Relaxed structures from a DFT study of S on C's site at the stacking fault (4,1) on (0001) in SiC (P63mc); 4H polytype

They can include metastable forms, forms that only their symmetry keeps from distorting, and reference structures, such as a clean host or a free molecule. Many lattices were held, and may come from another functional. Learned potentials proposed many of the starting structures, and made any amorphous part.

A periodic cell with the fault and a point defect at one site (107 C, 1 S and 108 Si atoms), relaxed in r2SCAN:
216
Lattice="9.2277 -5.3276 0 0 10.6552 0 0 0 22.6585" pbc="T T T"
Si 7.662 -2.655 0.009
Si 6.156 -0.004 0.006
Si 9.203 0.016 0.01
Si 7.714 2.672 0.01
Si 3.075 5.333 0.006
Si 6.171 5.344 0.01
Si 9.22 5.323 0.005
Si 1.532 7.962 0.009
Si 4.615 7.962 0.01
Si 3.071 -0.294 0.101
Si 1.281 2.806 0.101
Si 4.874 2.813 0.099
C 7.682 -2.666 1.901
C 3.072 -0.023 1.925
C 6.147 -0.001 1.9
C 9.222 0.002 1.902
C 1.516 2.672 1.925
C 4.63 2.673 1.923
C 7.692 2.662 1.902
C 3.073 5.324 1.9
C 6.151 5.33 1.902
C 9.226 5.327 1.899
C 1.532 7.985 1.901
C 4.613 7.985 1.902
Si 7.687 -0.89 2.534
Si 3.073 1.774 2.527
Si 6.169 1.767 2.55
Si 9.225 1.774 2.54
Si 7.687 4.438 2.534
Si 3.073 7.102 2.534
Si 6.149 7.102 2.54
Si 9.205 -3.561 2.55
Si 4.627 -0.903 2.551
Si 1.532 4.459 2.551
Si 4.614 4.459 2.55
Si 1.518 9.752 2.55
C 9.223 -3.554 4.421
C 4.615 -0.89 4.422
C 7.688 -0.889 4.414
C 3.075 1.775 4.404
C 6.154 1.774 4.42
C 9.227 1.775 4.419
C 1.536 4.443 4.422
C 4.613 4.443 4.421
C 7.689 4.439 4.414
C 3.074 7.103 4.414
C 6.15 7.103 4.419
C 1.533 9.764 4.421
Si 6.154 -1.777 5.06
Si 9.224 -1.775 5.056
Si 1.535 0.887 5.054
Si 4.615 0.887 5.055
Si 7.692 0.885 5.059
Si 9.224 3.55 5.06
Si 3.075 3.553 5.055
Si 6.152 3.552 5.056
Si 1.538 6.219 5.06
Si 4.612 6.219 5.059
Si 7.686 6.213 5.06
Si 3.074 8.877 5.056
C 7.691 -4.439 6.941
C 3.077 -1.775 6.938
C 6.154 -1.775 6.941
C 1.54 0.889 6.935
C 4.615 0.89 6.936
C 7.691 0.888 6.94
C 0 3.553 6.938
C 3.078 3.552 6.936
C 6.153 3.553 6.937
C 1.54 6.218 6.941
C 4.614 6.217 6.94
C 0.001 8.881 6.941
Si 6.151 -3.552 7.572
Si 1.54 -0.886 7.57
Si 4.614 -0.887 7.57
Si 7.692 -0.886 7.572
Si 0.002 1.777 7.57
Si 3.075 1.776 7.569
Si 6.154 1.777 7.57
Si 1.538 4.44 7.57
Si 4.616 4.442 7.57
Si 7.689 4.44 7.572
Si -0.001 7.104 7.572
Si 3.078 7.106 7.572
C 6.152 -3.551 9.448
C 1.539 -0.886 9.448
C 4.614 -0.887 9.447
C 7.691 -0.887 9.449
C 0.002 1.777 9.448
C 3.076 1.777 9.447
C 6.153 1.777 9.448
C 1.539 4.44 9.447
C 4.615 4.441 9.448
C 7.69 4.44 9.448
C 0 7.104 9.448
C 3.077 7.105 9.449
Si 4.618 -2.66 10.073
Si 7.687 -2.665 10.076
Si 3.08 0.003 10.073
Si 6.149 -0.001 10.076
Si 1.542 2.667 10.073
Si 4.611 2.663 10.076
Si 7.693 2.667 10.073
Si 0.004 5.33 10.073
Si 3.073 5.327 10.076
Si 6.155 5.33 10.073
Si 9.225 5.327 10.076
Si 1.535 7.991 10.076
C 4.613 -2.663 11.958
C 7.69 -2.664 11.958
C 0 0 11.959
C 3.075 0 11.959
C 6.152 0 11.959
C 1.537 2.664 11.959
C 4.613 2.664 11.959
C 7.689 2.664 11.958
C 0 5.328 11.958
C 3.076 5.328 11.959
C 6.151 5.328 11.958
C 1.537 7.992 11.958
Si 7.691 -4.438 12.573
Si 6.155 -1.775 12.572
Si 9.222 -1.778 12.578
Si 1.533 0.886 12.579
Si 4.616 0.89 12.573
Si 7.686 0.886 12.579
Si 6.147 3.55 12.578
Si 3.078 3.554 12.573
Si 1.54 6.219 12.572
Si 4.609 6.214 12.579
Si 0.002 8.881 12.573
Si 3.071 8.876 12.578
C 6.149 -1.779 14.465
C 9.224 -1.776 14.467
C 1.535 0.886 14.47
C 4.611 0.885 14.468
C 7.689 0.886 14.467
C 9.223 3.549 14.466
C 3.072 3.551 14.469
C 6.151 3.551 14.467
C 1.534 6.215 14.465
C 4.612 6.216 14.467
C 7.685 6.213 14.466
C 3.074 8.876 14.466
Si 9.222 -3.551 15.078
Si 4.61 -0.895 15.084
Si 7.688 -0.888 15.083
Si 3.071 1.773 15.081
Si 6.155 1.777 15.078
Si 9.223 1.773 15.088
Si 1.529 4.44 15.084
Si 4.617 4.442 15.078
Si 7.686 4.437 15.089
Si 3.075 7.102 15.083
Si 6.147 7.101 15.088
Si 1.536 9.762 15.078
C 9.216 -3.552 16.981
C 4.612 -0.898 16.983
C 7.685 -0.89 16.988
C 3.072 1.774 16.995
C 6.156 1.776 16.981
C 9.224 1.773 16.988
C 1.528 4.442 16.983
C 4.616 4.443 16.981
C 7.687 4.438 16.99
C 3.072 7.1 16.988
C 6.148 7.101 16.988
C 1.532 9.756 16.981
Si 6.151 -1.782 17.611
Si 9.221 -1.777 17.609
Si 1.513 0.873 17.572
Si 4.632 0.874 17.573
Si 7.691 0.884 17.609
Si 9.221 3.545 17.61
Si 3.073 3.574 17.573
Si 6.151 3.551 17.609
Si 1.533 6.217 17.611
Si 4.612 6.218 17.609
Si 7.681 6.213 17.61
Si 3.072 8.874 17.609
C 6.149 -1.78 19.511
C 9.222 -1.777 19.513
C 1.513 0.873 19.482
C 4.633 0.873 19.483
C 7.69 0.886 19.51
C 9.224 3.547 19.511
C 3.073 3.575 19.483
C 6.152 3.551 19.513
C 1.533 6.215 19.511
C 4.613 6.215 19.51
C 7.684 6.214 19.511
C 3.073 8.874 19.513
Si 3.073 1.774 19.818
Si 9.211 -3.551 20.127
Si 4.614 -0.903 20.128
Si 7.679 -0.885 20.138
Si 6.163 1.777 20.126
Si 9.225 1.774 20.133
Si 1.526 4.447 20.128
Si 4.621 4.448 20.127
Si 7.696 4.443 20.139
Si 3.073 7.092 20.138
Si 6.149 7.102 20.133
Si 1.531 9.752 20.127
C 9.191 -3.558 22.022
C 4.633 -0.916 22.024
C 7.684 -0.886 22.029
S 3.077 1.776 22.015
C 6.188 1.769 22.021
C 9.226 1.774 22.025
C 7.693 4.441 22.03
C 1.523 4.47 22.024
C 4.626 4.474 22.021
C 3.075 7.096 22.029
C 6.15 7.103 22.025
C 1.514 9.738 22.022

A periodic cell with the fault and a point defect at one site (107 C, 1 S and 108 Si atoms), relaxed in r2SCAN:
216
Lattice="9.2277 -5.3276 0 0 10.6552 0 0 0 22.6585" pbc="T T T"
S 0 0 1.822
C 4.617 -2.665 1.896
C 7.672 -2.638 1.904
C 3.107 0.003 1.904
C 6.152 0 1.889
C 7.677 2.635 1.904
C 1.556 2.689 1.904
C 4.611 2.662 1.896
C 0 5.331 1.896
C 3.076 5.328 1.889
C 6.121 5.331 1.904
C 1.551 7.963 1.904
Si 6.145 -3.548 2.532
Si 4.643 -0.895 2.522
Si 7.682 -0.859 2.522
Si 3.083 1.78 2.532
Si 6.131 1.755 2.522
Si 4.585 4.432 2.522
Si 1.546 4.468 2.522
Si 0 7.095 2.532
Si 3.097 7.082 2.522
Si 1.732 -1 2.605
Si 0 2 2.605
Si 7.496 4.328 2.605
C 6.151 -3.551 4.417
C 1.555 -0.898 4.443
C 4.62 -0.891 4.415
C 7.69 -0.882 4.414
C 0.001 1.795 4.443
C 3.078 1.777 4.417
C 6.147 1.773 4.414
C 1.539 4.446 4.415
C 4.609 4.436 4.414
C 7.674 4.43 4.443
C 0.001 7.102 4.417
C 3.082 7.1 4.414
Si 7.679 -4.433 5.056
Si 3.1 -1.79 5.073
Si 6.156 -1.774 5.052
Si 1.55 0.894 5.056
Si 4.614 0.884 5.052
Si 7.687 0.89 5.052
Si 6.129 3.538 5.073
Si 0.001 3.579 5.073
Si 3.073 3.554 5.052
Si 1.542 6.218 5.052
Si 4.615 6.211 5.052
Si 0.001 8.866 5.056
C 7.691 -4.44 6.938
C 3.083 -1.779 6.95
C 6.155 -1.776 6.939
C 1.538 0.888 6.938
C 4.614 0.886 6.939
C 7.689 0.89 6.939
C 6.147 3.548 6.949
C 0.001 3.558 6.95
C 3.075 3.552 6.939
C 1.54 6.217 6.939
C 4.616 6.213 6.939
C 0.001 8.88 6.938
Si 6.152 -3.551 7.568
Si 1.54 -0.889 7.569
Si 4.619 -0.888 7.572
Si 7.688 -0.884 7.572
Si 0.001 1.777 7.569
Si 3.078 1.776 7.568
Si 6.151 1.772 7.572
Si 1.541 4.443 7.572
Si 4.61 4.44 7.572
Si 7.689 4.439 7.569
Si 0.001 7.102 7.568
Si 3.079 7.099 7.572
C 6.153 -3.552 9.447
C 1.539 -0.888 9.446
C 4.616 -0.888 9.449
C 7.69 -0.887 9.449
C 0.001 1.776 9.446
C 3.077 1.776 9.447
C 6.152 1.775 9.449
C 1.539 4.44 9.449
C 4.614 4.439 9.449
C 7.69 4.439 9.446
C 0.001 7.104 9.447
C 3.077 7.102 9.449
Si 4.615 -2.664 10.078
Si 7.691 -2.663 10.077
Si 0.001 0 10.077
Si 3.077 -0.001 10.077
Si 6.153 0 10.079
Si 1.539 2.664 10.077
Si 4.615 2.664 10.078
Si 7.69 2.663 10.078
Si 0.001 5.328 10.078
Si 3.077 5.327 10.079
Si 6.152 5.327 10.078
Si 1.54 7.991 10.077
C 4.615 -2.664 11.956
C 7.691 -2.664 11.956
C 0.001 0 11.956
C 3.077 0 11.956
C 6.152 0 11.955
C 1.538 2.664 11.956
C 4.614 2.663 11.956
C 7.69 2.664 11.956
C 0.001 5.328 11.956
C 3.077 5.327 11.955
C 6.152 5.327 11.956
C 1.539 7.991 11.956
Si 7.69 -4.44 12.585
Si 3.077 -1.776 12.585
Si 6.153 -1.775 12.584
Si 1.539 0.888 12.585
Si 4.615 0.887 12.584
Si 7.69 0.887 12.584
Si 0.001 3.552 12.585
Si 3.076 3.552 12.584
Si 6.152 3.551 12.585
Si 1.539 6.215 12.584
Si 4.614 6.215 12.584
Si 0.001 8.879 12.585
C 7.689 -4.439 14.463
C 3.077 -1.777 14.464
C 6.152 -1.774 14.462
C 1.539 0.888 14.463
C 4.616 0.887 14.462
C 7.688 0.887 14.462
C 0 3.553 14.464
C 3.076 3.554 14.462
C 6.151 3.551 14.465
C 1.54 6.214 14.462
C 4.612 6.215 14.462
C 0 8.878 14.463
Si 6.147 -3.549 15.091
Si 1.539 -0.889 15.096
Si 4.615 -0.887 15.099
Si 7.689 -0.888 15.099
Si 0 1.777 15.096
Si 3.081 1.779 15.091
Si 6.152 1.775 15.099
Si 1.539 4.44 15.099
Si 4.613 4.44 15.099
Si 7.689 4.439 15.096
Si 0 7.098 15.091
Si 3.075 7.102 15.099
C 6.142 -3.546 16.971
C 1.539 -0.889 16.979
C 4.614 -0.886 16.986
C 7.688 -0.889 16.986
C 0 1.777 16.979
C 3.085 1.781 16.971
C 6.154 1.775 16.986
C 1.54 4.439 16.986
C 4.614 4.442 16.986
C 7.689 4.439 16.979
C 0 7.093 16.971
C 3.074 7.102 16.986
Si 7.679 -4.434 17.6
Si 3.076 -1.776 17.62
Si 6.15 -1.776 17.616
Si 1.548 0.894 17.599
Si 4.615 0.89 17.616
Si 7.691 0.886 17.616
Si 0 3.552 17.62
Si 3.078 3.551 17.616
Si 6.152 3.552 17.62
Si 1.536 6.214 17.616
Si 4.613 6.218 17.616
Si 0 8.867 17.6
C 7.655 -4.419 19.466
C 3.068 -1.772 19.502
C 6.148 -1.773 19.512
C 1.573 0.908 19.466
C 4.618 0.89 19.512
C 7.689 0.883 19.512
C 0 3.543 19.501
C 3.08 3.555 19.512
C 6.159 3.556 19.502
C 1.538 6.211 19.512
C 4.609 6.218 19.512
C 0 8.839 19.466
Si 6.149 -3.55 20.12
Si 1.482 -0.856 20.118
Si 4.603 -0.889 20.124
Si 7.695 -0.897 20.125
Si 0 1.712 20.118
Si 3.078 1.778 20.12
Si 6.156 1.785 20.125
Si 1.532 4.431 20.125
Si 4.624 4.439 20.125
Si 7.745 4.472 20.118
Si 0 7.1 20.12
Si 3.071 7.113 20.125
C 6.158 -3.555 22.032
C 1.602 -0.925 22.02
C 4.621 -0.891 22.025
C 7.689 -0.88 22.025
Si 0 0 21.95
C 0 1.849 22.02
C 3.069 1.772 22.032
C 6.146 1.772 22.025
C 1.539 4.447 22.025
C 4.607 4.437 22.025
C 7.626 4.403 22.02
C 0 7.111 22.032
C 3.082 7.099 22.025
Si 4.615 -2.665 22.645
Si 7.696 -2.652 22.643
Si 3.083 -0.012 22.643
Si 6.152 0 22.634
Si 1.531 2.676 22.643
Si 4.612 2.663 22.644
Si 7.676 2.664 22.643
Si 0 5.329 22.645
Si 3.076 5.328 22.634
Si 6.145 5.316 22.644
Si 1.552 7.991 22.643

A periodic cell with the fault and a point defect at one site (107 C, 1 S and 108 Si atoms), relaxed in r2SCAN:
216
Lattice="9.2277 -5.3276 0 0 10.6552 0 0 0 22.6585" pbc="T T T"
Si 4.618 -2.663 0.003
Si 6.152 0.009 0.014
Si 4.608 2.66 -0.002
Si 0.004 5.331 0.003
Si 3.084 5.323 0.014
C 4.622 -2.66 1.896
C 7.678 -2.628 1.893
C 3.108 -0.003 1.893
C 6.149 0.02 1.902
C 4.571 2.639 1.867
C 7.711 2.606 1.857
C 1.551 2.693 1.893
C 0.007 5.333 1.896
C 3.092 5.315 1.902
S 9.172 5.295 1.925
C 6.113 5.375 1.857
C 1.563 7.963 1.893
Si 6.151 -3.551 2.525
Si 4.652 -0.889 2.528
Si 7.678 -0.842 2.528
Si 3.075 1.775 2.528
Si 1.556 4.473 2.528
Si 0 7.103 2.525
Si 3.11 7.071 2.528
Si 1.747 -1.008 2.606
Si 6.127 1.841 2.566
Si 0.001 2.017 2.606
Si 4.658 4.386 2.566
Si 7.142 4.124 2.757
C 1.559 -0.896 4.436
C 4.615 -0.898 4.414
C 7.691 -0.886 4.413
C 6.142 1.729 4.446
C 0.003 1.799 4.436
C 3.076 1.776 4.414
C 9.224 1.779 4.412
C 1.53 4.446 4.414
C 4.568 4.454 4.446
C 3.078 7.104 4.413
C 6.152 7.1 4.412
C 7.713 4.454 4.486
Si 6.156 -1.775 5.046
Si 1.546 0.893 5.049
Si 6.125 3.536 4.982
Si 1.54 6.219 5.046
Si 7.688 -4.438 5.056
Si 9.226 -1.748 5.064
Si 4.615 0.872 5.058
Si 7.679 0.884 5.055
Si 3.063 3.561 5.058
Si 4.605 6.209 5.055
Si 0 8.877 5.056
Si 3.098 8.864 5.064
C 7.686 -4.435 6.943
C 6.151 -1.774 6.939
C 9.225 -1.771 6.947
C 1.532 0.885 6.937
C 4.603 0.882 6.947
C 7.691 0.888 6.945
C 3.065 3.545 6.947
C 6.139 3.544 6.927
C 1.539 6.215 6.939
C 4.615 6.217 6.945
C 0.002 8.874 6.943
C 3.078 8.874 6.947
Si 7.675 4.431 7.548
Si 6.15 -3.55 7.566
Si 9.223 -3.552 7.563
Si 4.614 -0.888 7.567
Si 7.686 -0.884 7.566
Si 3.071 1.773 7.567
Si 6.146 1.782 7.556
Si 1.537 4.44 7.567
Si 4.616 4.432 7.556
Si 0 7.101 7.566
Si 3.077 7.098 7.567
Si 1.535 9.763 7.563
C 9.226 -3.552 9.449
C 6.149 1.773 9.448
C 4.61 4.439 9.448
C 7.687 4.438 9.443
C 1.537 9.766 9.449
C 4.613 -0.89 9.453
C 7.687 -0.889 9.452
C 3.072 1.774 9.453
C 1.535 4.44 9.453
C -0.001 7.102 9.452
C 3.074 7.102 9.452
C 6.15 7.103 9.452
Si 7.688 -2.665 10.073
Si 3.074 -0.002 10.074
Si 6.15 0 10.074
Si 9.226 0 10.074
Si 1.536 2.663 10.074
Si 4.613 2.663 10.071
Si 7.686 2.663 10.069
Si 3.075 5.326 10.074
Si 6.15 5.325 10.069
Si 9.224 5.325 10.069
Si 1.536 7.99 10.073
Si 4.613 7.99 10.074
C 7.689 -2.665 11.961
C 3.074 -0.002 11.961
C 6.15 -0.002 11.961
C 9.226 -0.001 11.961
C 1.536 2.663 11.961
C 4.612 2.662 11.96
C 7.688 2.663 11.959
C 3.074 5.326 11.961
C 6.151 5.326 11.959
C 9.226 5.326 11.958
C 1.537 7.991 11.961
C 4.613 7.99 11.961
Si 6.151 -1.777 12.582
Si 9.226 -1.777 12.583
Si 1.536 0.886 12.581
Si 4.613 0.887 12.582
Si 7.688 0.887 12.582
Si 3.075 3.55 12.582
Si 6.15 3.55 12.581
Si 9.226 3.55 12.581
Si 1.537 6.214 12.582
Si 4.613 6.213 12.581
Si 7.688 6.214 12.581
Si 3.075 8.878 12.583
C 6.151 -1.777 14.469
C 9.227 -1.777 14.47
C 1.537 0.886 14.469
C 4.612 0.886 14.469
C 7.689 0.887 14.469
C 6.15 3.55 14.469
C 9.226 3.55 14.469
C 3.075 3.55 14.469
C 1.537 6.214 14.469
C 4.613 6.214 14.469
C 7.688 6.214 14.469
C 3.075 8.877 14.47
Si 9.226 -3.553 15.095
Si 4.613 -0.889 15.096
Si 7.688 -0.889 15.096
Si 3.075 1.775 15.096
Si 6.15 1.774 15.096
Si 9.227 1.774 15.096
Si 1.538 4.439 15.096
Si 4.612 4.438 15.096
Si 7.688 4.438 15.095
Si 3.075 7.101 15.096
Si 6.15 7.102 15.096
Si 1.537 9.765 15.095
C 9.227 -3.551 16.987
C 4.614 -0.889 16.988
C 7.689 -0.888 16.988
C 3.076 1.775 16.988
C 6.15 1.773 16.988
C 1.538 4.439 16.988
C 4.612 4.439 16.988
C 7.688 4.438 16.987
C 0 7.101 16.988
C 3.076 7.101 16.988
C 6.15 7.103 16.988
C 1.539 9.765 16.987
Si 6.152 -1.776 17.616
Si 1.538 0.887 17.608
Si 4.613 0.886 17.616
Si 7.689 0.887 17.617
Si 6.147 3.548 17.61
Si -0.001 3.555 17.611
Si 3.075 3.551 17.616
Si 1.539 6.214 17.616
Si 4.614 6.214 17.617
Si 7.687 6.215 17.609
Si 0 8.876 17.609
Si 3.079 8.876 17.611
C 7.688 -4.439 19.502
C 3.085 -1.782 19.503
C 6.154 -1.773 19.508
C 1.536 0.886 19.501
C 4.612 0.886 19.51
C 7.689 0.889 19.51
C 6.143 3.546 19.5
C 0 3.562 19.503
C 3.074 3.55 19.51
C 1.542 6.215 19.508
C 4.616 6.214 19.51
C 0 8.877 19.502
Si 6.151 -3.548 20.13
Si 9.226 -3.537 20.101
Si 4.618 -0.888 20.136
Si 7.688 -0.883 20.136
Si 3.073 1.774 20.129
Si 6.149 1.773 20.136
Si 1.541 4.442 20.136
Si 4.611 4.438 20.136
Si 7.676 4.431 20.103
Si 0.003 7.1 20.13
Si 3.08 7.099 20.137
Si 1.55 9.758 20.101
C 6.154 -3.545 22.014
C 4.617 -0.887 22.024
C 7.691 -0.881 22.025
C -0.001 1.796 21.997
C 3.069 1.772 22.015
C 6.15 1.778 22.019
C 1.541 4.442 22.024
C 4.615 4.437 22.019
C 7.677 4.432 21.991
C 0.007 7.102 22.014
C 3.082 7.101 22.025
C 1.555 9.756 21.997
Si 0.001 0.001 22.424
Si 7.682 -2.652 22.651
Si 3.087 0.002 22.651
Si 1.545 2.672 22.651
Si 7.694 2.653 22.653
Si 6.145 5.337 22.653
Si 1.545 7.978 22.651

A periodic cell with the fault and a point defect at one site (107 C, 1 S and 108 Si atoms), relaxed in r2SCAN:
216
Lattice="9.2277 -5.3276 0 0 10.6552 0 0 0 22.6585" pbc="T T T"
C 4.624 -2.67 1.89
C 7.67 -2.64 1.888
C 3.113 0.004 1.886
C 6.152 -0.002 1.891
C 7.678 2.627 1.885
C 1.562 2.69 1.886
C 4.606 2.657 1.891
C 0.001 5.335 1.89
C 3.076 5.326 1.891
C 6.115 5.333 1.885
S 9.222 5.322 1.91
C 1.551 7.958 1.888
Si 4.642 -0.903 2.533
Si 7.69 -0.858 2.533
Si 3.082 1.777 2.533
Si 6.129 1.757 2.534
Si 4.588 4.426 2.534
Si 1.541 4.468 2.532
Si 0 7.095 2.533
Si 3.104 7.086 2.533
Si 6.147 7.104 2.533
Si 1.802 -1.039 2.634
Si 0.004 2.075 2.634
Si 7.414 4.278 2.638
C 6.155 -3.553 4.411
C 1.552 -0.896 4.443
C 4.623 -0.891 4.413
C 7.69 -0.883 4.412
C 0.002 1.789 4.443
C 3.078 1.775 4.412
C 6.148 1.768 4.413
C 1.542 4.445 4.413
C 4.607 4.437 4.413
C 7.68 4.431 4.445
C 0.002 7.104 4.412
C 3.082 7.097 4.412
Si 7.687 -4.435 5.062
Si 3.103 -1.792 5.065
Si 6.161 -1.77 5.057
Si 1.546 0.89 5.059
Si 4.621 0.881 5.057
Si 7.684 0.887 5.054
Si 6.127 3.535 5.064
Si 0.002 3.579 5.066
Si 3.076 3.558 5.057
Si 1.549 6.217 5.057
Si 4.612 6.207 5.054
Si 0.004 8.871 5.062
C 7.695 -4.438 6.939
C 3.087 -1.778 6.943
C 6.16 -1.775 6.94
C 1.543 0.889 6.936
C 4.618 0.888 6.94
C 7.694 0.891 6.937
C 6.15 3.549 6.942
C 0.005 3.559 6.943
C 3.08 3.552 6.94
C 1.545 6.22 6.94
C 4.62 6.215 6.937
C 0.006 8.88 6.939
Si 6.154 -3.552 7.573
Si 1.546 -0.887 7.57
Si 4.621 -0.888 7.574
Si 7.695 -0.883 7.573
Si 0.007 1.78 7.57
Si 3.08 1.776 7.573
Si 6.156 1.775 7.573
Si 1.543 4.443 7.574
Si 4.617 4.441 7.573
Si 7.691 4.438 7.57
Si 0.003 7.103 7.573
Si 3.085 7.103 7.573
C 6.156 -3.551 9.448
C 1.543 -0.887 9.448
C 4.618 -0.887 9.449
C 0.005 1.777 9.448
C 3.079 1.776 9.448
C 1.542 4.441 9.449
C 7.693 4.44 9.446
C 0.004 7.104 9.448
C 7.694 -0.886 9.451
C 6.156 1.776 9.451
C 4.618 4.441 9.451
C 3.081 7.104 9.451
Si 4.621 -2.662 10.075
Si 7.691 -2.665 10.078
Si 0.001 -0.001 10.077
Si 3.083 0.002 10.074
Si 6.153 -0.001 10.08
Si 1.545 2.667 10.074
Si 4.614 2.662 10.079
Si 7.696 2.666 10.074
Si 0.007 5.33 10.075
Si 3.077 5.326 10.08
Si 6.158 5.33 10.074
Si 1.539 7.99 10.079
C 4.616 -2.664 11.96
C 7.692 -2.664 11.959
C 0.002 0 11.958
C 3.078 0 11.96
C 6.154 0 11.96
C 1.54 2.664 11.96
C 4.616 2.664 11.959
C 7.692 2.664 11.96
C 0.002 5.328 11.96
C 3.078 5.327 11.96
C 6.154 5.327 11.959
C 1.541 7.992 11.959
Si 7.694 -4.438 12.575
Si 6.156 -1.775 12.576
Si 9.226 -1.778 12.582
Si 1.537 0.886 12.581
Si 4.618 0.889 12.576
Si 7.689 0.886 12.582
Si 6.15 3.55 12.582
Si 3.08 3.553 12.576
Si 1.542 6.217 12.576
Si 4.613 6.213 12.582
Si 0.005 8.88 12.575
Si 3.075 8.877 12.582
C 3.077 -1.777 14.469
C 6.152 -1.777 14.468
C 1.539 0.887 14.469
C 4.613 0.886 14.468
C 7.69 0.887 14.468
C 0.001 3.551 14.469
C 3.075 3.55 14.468
C 6.152 3.55 14.469
C 1.538 6.214 14.468
C 4.615 6.214 14.468
C 7.689 6.214 14.468
C 0 8.878 14.468
Si 1.54 -0.889 15.084
Si 4.613 -0.89 15.09
Si 7.691 -0.888 15.085
Si 0.001 1.776 15.084
Si 3.075 1.774 15.09
Si 6.153 1.775 15.085
Si 9.226 1.773 15.09
Si 1.537 4.438 15.09
Si 4.614 4.439 15.085
Si 7.688 4.437 15.09
Si 3.078 7.102 15.085
Si 6.15 7.102 15.09
C 4.615 -0.889 16.988
C 7.688 -0.888 16.986
C 0 1.776 16.986
C 3.077 1.775 16.988
C 6.151 1.772 16.986
C 1.539 4.439 16.988
C 4.612 4.438 16.986
C 7.688 4.437 16.988
C 0 7.1 16.988
C 3.076 7.1 16.986
C 6.15 7.103 16.988
C 1.539 9.765 16.986
Si 6.153 -1.777 17.609
Si 1.539 0.887 17.599
Si 4.614 0.886 17.609
Si 7.688 0.886 17.608
Si 6.147 3.547 17.601
Si -0.001 3.555 17.601
Si 3.075 3.551 17.609
Si 1.539 6.214 17.609
Si 4.613 6.213 17.608
Si 7.688 6.215 17.601
Si 0 8.876 17.601
Si 3.08 8.875 17.601
C 6.155 -1.777 19.509
C 1.539 0.887 19.5
C 4.613 0.885 19.509
C 7.689 0.888 19.509
C 6.142 3.544 19.5
C 0 3.561 19.499
C 3.075 3.55 19.509
C 1.54 6.216 19.509
C 4.615 6.212 19.508
C 7.689 6.215 19.502
C 0 8.876 19.502
C 3.086 8.872 19.499
Si 1.553 -0.897 20.089
Si 4.618 -0.89 20.127
Si 7.69 -0.886 20.126
Si 0.001 1.791 20.089
Si 3.077 1.775 20.123
Si 6.15 1.771 20.127
Si 1.54 4.442 20.126
Si 4.611 4.438 20.127
Si 7.676 4.43 20.09
Si 0 7.1 20.123
Si 3.079 7.099 20.126
Si 6.151 7.103 20.123
C 6.155 -3.553 22.02
C 1.558 -0.899 21.994
C 4.618 -0.891 22.02
C 7.693 -0.887 22.021
C 0.003 1.796 21.994
C 3.077 1.774 22.019
C 6.151 1.774 22.021
C 1.539 4.442 22.02
C 4.614 4.436 22.021
C 7.674 4.428 21.993
C 0.002 7.104 22.02
C 3.08 7.103 22.021
Si 0.001 -0.001 22.384
Si 7.683 -2.657 22.645
Si 3.09 0.002 22.643
Si 1.549 2.672 22.642
Si 7.689 2.652 22.643
Si 6.142 5.33 22.643
Si 1.542 7.979 22.645
Si 4.618 -2.666 22.653
Si 6.153 -0.002 22.654
Si 4.613 2.661 22.655
Si 0.003 5.329 22.653
Si 3.077 5.326 22.654
